Relaxed structures from a DFT study of these cases:
- the reaction La* + CH3OH(g) → La(OCH3)* + H* (on O) at a top La atom (originally bonded to 6 O) on bare hexagonal La2O3(0001)
- a top La atom (originally bonded to 6 O) carrying 1 OCH3 (the surface has 1 H on its O atoms) on bare hexagonal La2O3(0001)

They can include metastable forms and reference structures, such as a clean host or a free molecule. Learned potentials proposed many of the starting structures, and made any amorphous part.

A slab (CH4La36O55), relaxed in r2SCAN+rVV10 with the first 45 atoms held:
96
Lattice="11.7859 0 0 -5.893 10.2069 0 0 0 30" pbc="T T F"
O 1.963 1.134 6
O 5.891 1.134 6
O 9.82 1.134 6
O -0.001 4.536 6
O 3.927 4.536 6
O 7.856 4.536 6
O -1.966 7.938 6
O 1.963 7.938 6
O 5.891 7.938 6
La -0.001 2.267 6.603
La 3.928 2.267 6.603
La 7.856 2.267 6.603
La -1.965 5.67 6.603
La 1.963 5.67 6.603
La 5.892 5.67 6.603
La -3.93 9.072 6.603
La -0.001 9.072 6.603
La 3.928 9.072 6.603
O 3.926 0 8.106
O 7.855 0 8.106
O 11.784 0 8.106
O 1.962 3.402 8.106
O 5.891 3.402 8.106
O 9.819 3.402 8.106
O -0.002 6.805 8.106
O 3.926 6.805 8.106
O 7.855 6.805 8.106
La 1.96 1.131 9.585
La 5.888 1.131 9.585
La 9.817 1.131 9.585
La -0.005 4.533 9.585
La 3.924 4.533 9.585
La 7.853 4.533 9.585
La -1.969 7.936 9.585
La 1.96 7.936 9.585
La 5.888 7.936 9.585
O -0.004 2.265 10.241
O 3.924 2.265 10.241
O 7.853 2.265 10.241
O -1.968 5.668 10.241
O 1.96 5.668 10.241
O 5.889 5.668 10.241
O -3.933 9.07 10.241
O -0.004 9.07 10.241
O 3.924 9.07 10.241
O 2.017 1.136 11.967
O 5.842 1.144 11.963
O 3.94 4.519 11.998
O -0.02 4.557 12.048
O -1.975 7.922 12.018
O 9.81 1.105 12.121
O 7.845 4.548 12.056
O 1.993 7.942 12.077
O 5.869 7.924 12.101
La 0.062 2.25 12.679
La 7.793 2.242 12.662
La 3.922 2.281 12.68
La 1.98 5.647 12.691
La 5.863 5.648 12.71
La -1.976 5.684 12.662
La -3.936 9.094 12.694
La -0.004 9.083 12.7
La 3.93 9.063 12.761
O 0.321 0.198 14.104
O 1.943 3.39 14.133
O 7.481 0.156 14.171
O 5.906 3.302 14.169
O 9.81 3.376 14.231
O 3.853 6.547 14.187
O -3.849 6.847 14.237
O -0.001 6.909 14.28
O -1.905 10.095 14.283
O 3.941 9.189 15.325
La 9.818 1.285 15.57
La 1.932 1.102 15.727
La 5.898 1.222 15.664
La -0.03 4.523 15.669
La 7.901 4.512 15.663
La 2.1 7.792 15.735
La -2.071 7.89 15.658
La 3.91 4.56 15.773
La 5.852 7.863 15.794
O 5.977 5.582 16.212
O -0.028 2.27 16.348
O 3.91 2.282 16.289
O 1.875 5.577 16.319
O -1.971 5.668 16.331
O 7.872 2.277 16.365
O -3.972 9.023 16.401
O 0.049 9.044 16.757
O 3.937 7.402 17.334
H 0.012 9.036 17.72
H 4.794 5.867 18.442
H 3.016 5.989 18.546
C 3.946 6.574 18.465
H 4.048 7.156 19.391

A slab (CH4La36O55), relaxed in r2SCAN+rVV10 with the first 45 atoms held:
96
Lattice="11.7859 0 0 -5.893 10.2069 0 0 0 30" pbc="T T F"
O 1.963 1.134 6
O 5.891 1.134 6
O 9.82 1.134 6
O -0.001 4.536 6
O 3.927 4.536 6
O 7.856 4.536 6
O -1.966 7.938 6
O 1.963 7.938 6
O 5.891 7.938 6
La -0.001 2.267 6.603
La 3.928 2.267 6.603
La 7.856 2.267 6.603
La -1.965 5.67 6.603
La 1.963 5.67 6.603
La 5.892 5.67 6.603
La -3.93 9.072 6.603
La -0.001 9.072 6.603
La 3.928 9.072 6.603
O 3.926 0 8.106
O 7.855 0 8.106
O 11.784 0 8.106
O 1.962 3.402 8.106
O 5.891 3.402 8.106
O 9.819 3.402 8.106
O -0.002 6.805 8.106
O 3.926 6.805 8.106
O 7.855 6.805 8.106
La 1.96 1.131 9.585
La 5.888 1.131 9.585
La 9.817 1.131 9.585
La -0.005 4.533 9.585
La 3.924 4.533 9.585
La 7.853 4.533 9.585
La -1.969 7.936 9.585
La 1.96 7.936 9.585
La 5.888 7.936 9.585
O -0.004 2.265 10.241
O 3.924 2.265 10.241
O 7.853 2.265 10.241
O -1.968 5.668 10.241
O 1.96 5.668 10.241
O 5.889 5.668 10.241
O -3.933 9.07 10.241
O -0.004 9.07 10.241
O 3.924 9.07 10.241
O 1.961 1.15 12.027
O 0.023 4.529 11.962
O 3.895 4.528 11.961
O 1.961 7.934 11.984
O 5.918 1.138 12.087
O 9.788 1.136 12.091
O 7.854 4.51 12.105
O -1.962 7.937 12.059
O 5.88 7.939 12.06
La -0.013 2.275 12.693
La 3.934 2.275 12.692
La -1.915 5.645 12.656
La 5.833 5.645 12.656
La 1.961 5.679 12.685
La -3.933 9.105 12.685
La 0.014 9.059 12.695
La 3.904 9.059 12.697
La 7.852 2.265 12.775
O -1.683 3.586 14.123
O 5.605 3.589 14.121
O 0.049 0.02 14.18
O 3.881 0.014 14.179
O 0.091 6.696 14.224
O 3.831 6.687 14.219
O 7.851 6.78 14.222
O 1.954 9.925 14.172
O 1.959 3.498 14.294
O 7.853 2.366 15.376
La 7.853 4.667 15.557
La 1.96 1.124 15.72
La -0.082 4.478 15.668
La 4.003 4.478 15.667
La -2.016 7.91 15.652
La 5.939 7.91 15.652
La 5.919 1.053 15.778
La 9.788 1.056 15.778
La 1.957 8.101 15.763
O 4.047 8.99 16.234
O -1.994 5.653 16.345
O 5.914 5.654 16.347
O -0.128 8.99 16.251
O -3.932 9.072 16.324
O -0.039 2.234 16.365
O 3.961 2.232 16.364
O 1.961 5.699 16.774
O 7.857 0.425 17.269
H 1.961 5.68 17.737
H 2.802 9.132 18.435
C 1.949 9.837 18.418
H 1.016 9.253 18.495
H 7.921 0.228 19.337

A slab (CH4La36O55), relaxed in r2SCAN+rVV10 with the first 45 atoms held:
96
Lattice="11.7859 0 0 -5.893 10.2069 0 0 0 30" pbc="T T F"
O 1.963 1.134 6
O 5.891 1.134 6
O 9.82 1.134 6
O -0.001 4.536 6
O 3.927 4.536 6
O 7.856 4.536 6
O -1.966 7.938 6
O 1.963 7.938 6
O 5.891 7.938 6
La -0.001 2.267 6.603
La 3.928 2.267 6.603
La 7.856 2.267 6.603
La -1.965 5.67 6.603
La 1.963 5.67 6.603
La 5.892 5.67 6.603
La -3.93 9.072 6.603
La -0.001 9.072 6.603
La 3.928 9.072 6.603
O 3.926 0 8.106
O 7.855 0 8.106
O 11.784 0 8.106
O 1.962 3.402 8.106
O 5.891 3.402 8.106
O 9.819 3.402 8.106
O -0.002 6.805 8.106
O 3.926 6.805 8.106
O 7.855 6.805 8.106
La 1.96 1.131 9.585
La 5.888 1.131 9.585
La 9.817 1.131 9.585
La -0.005 4.533 9.585
La 3.924 4.533 9.585
La 7.853 4.533 9.585
La -1.969 7.936 9.585
La 1.96 7.936 9.585
La 5.888 7.936 9.585
O -0.004 2.265 10.241
O 3.924 2.265 10.241
O 7.853 2.265 10.241
O -1.968 5.668 10.241
O 1.96 5.668 10.241
O 5.889 5.668 10.241
O -3.933 9.07 10.241
O -0.004 9.07 10.241
O 3.924 9.07 10.241
O 1.989 1.127 11.962
O 5.86 1.126 11.961
O 3.924 4.532 11.984
O -1.968 7.954 12.028
O 9.817 1.108 12.103
O 0.003 4.535 12.059
O 7.845 4.536 12.059
O 1.989 7.942 12.086
O 5.859 7.942 12.089
La 0.049 2.243 12.656
La 7.798 2.243 12.656
La 3.925 2.276 12.685
La -1.969 5.702 12.685
La 1.979 5.658 12.694
La 5.869 5.657 12.696
La -3.942 9.08 12.693
La 0.006 9.079 12.693
La 3.923 9.071 12.775
O 0.281 0.189 14.121
O 7.569 0.187 14.12
O 2.057 3.293 14.227
O 5.796 3.288 14.222
O 9.817 3.375 14.222
O 3.921 6.52 14.175
O -3.887 6.821 14.179
O -0.047 6.819 14.179
O 3.924 0.095 14.293
O 3.925 9.17 15.372
La 9.818 1.265 15.559
La 1.882 1.075 15.668
La 5.967 1.075 15.668
La -0.052 4.508 15.654
La 7.9 4.506 15.652
La -1.969 7.929 15.719
La 3.921 4.695 15.762
La 1.991 7.857 15.782
La 5.858 7.856 15.781
O 6.01 5.586 16.244
O -0.029 2.251 16.347
O 7.878 2.25 16.347
O 1.837 5.587 16.254
O -1.969 5.669 16.321
O -3.968 9.036 16.363
O 0.031 9.036 16.363
O 3.925 2.294 16.774
O 3.926 7.24 17.274
H 3.926 2.274 17.737
H 4.753 5.728 18.435
C 3.913 6.447 18.426
H 2.971 5.88 18.517
H 4.015 7.046 19.341

A slab (CH4La36O55), relaxed in r2SCAN+rVV10 with the first 45 atoms held:
96
Lattice="11.7859 0 0 -5.893 10.2069 0 0 0 30" pbc="T T F"
O 1.963 1.134 6
O 5.891 1.134 6
O 9.82 1.134 6
O -0.001 4.536 6
O 3.927 4.536 6
O 7.856 4.536 6
O -1.966 7.938 6
O 1.963 7.938 6
O 5.891 7.938 6
La -0.001 2.267 6.603
La 3.928 2.267 6.603
La 7.856 2.267 6.603
La -1.965 5.67 6.603
La 1.963 5.67 6.603
La 5.892 5.67 6.603
La -3.93 9.072 6.603
La -0.001 9.072 6.603
La 3.928 9.072 6.603
O 3.926 0 8.106
O 7.855 0 8.106
O 11.784 0 8.106
O 1.962 3.402 8.106
O 5.891 3.402 8.106
O 9.819 3.402 8.106
O -0.002 6.805 8.106
O 3.926 6.805 8.106
O 7.855 6.805 8.106
La 1.96 1.131 9.585
La 5.888 1.131 9.585
La 9.817 1.131 9.585
La -0.005 4.533 9.585
La 3.924 4.533 9.585
La 7.853 4.533 9.585
La -1.969 7.936 9.585
La 1.96 7.936 9.585
La 5.888 7.936 9.585
O -0.004 2.265 10.241
O 3.924 2.265 10.241
O 7.853 2.265 10.241
O -1.968 5.668 10.241
O 1.96 5.668 10.241
O 5.889 5.668 10.241
O -3.933 9.07 10.241
O -0.004 9.07 10.241
O 3.924 9.07 10.241
O 1.959 1.15 12.029
O 0.025 4.528 11.961
O 3.896 4.529 11.961
O 1.96 7.934 11.985
O 5.918 1.137 12.089
O 9.788 1.137 12.089
O 7.853 4.51 12.105
O -1.962 7.938 12.059
O 5.882 7.938 12.058
La -0.014 2.275 12.693
La 3.933 2.275 12.693
La -1.913 5.646 12.657
La 5.834 5.646 12.657
La 1.96 5.678 12.685
La -3.933 9.104 12.685
La 0.015 9.059 12.696
La 3.906 9.059 12.695
La 7.853 2.265 12.774
O -1.682 3.59 14.123
O 5.602 3.588 14.123
O 0.039 0.017 14.181
O 3.878 0.017 14.18
O 0.087 6.693 14.221
O 3.834 6.694 14.221
O 7.853 6.778 14.223
O 1.96 9.923 14.174
O 1.961 3.498 14.294
O 7.854 2.367 15.373
La 7.854 4.668 15.559
La 1.961 1.125 15.72
La -0.082 4.478 15.669
La 4.003 4.478 15.669
La -2.017 7.91 15.654
La 5.936 7.909 15.655
La 5.918 1.055 15.779
La 9.789 1.054 15.778
La 1.96 8.104 15.763
O -0.128 8.991 16.246
O 4.047 8.99 16.248
O -1.994 5.654 16.348
O 5.914 5.653 16.348
O -3.933 9.073 16.322
O -0.039 2.233 16.364
O 3.96 2.232 16.365
O 1.96 5.699 16.774
O 7.854 0.43 17.269
H 1.961 5.679 17.737
C 1.965 9.851 18.425
H 1.073 9.2 18.477
H 2.864 9.212 18.479
H 7.851 0.254 19.339
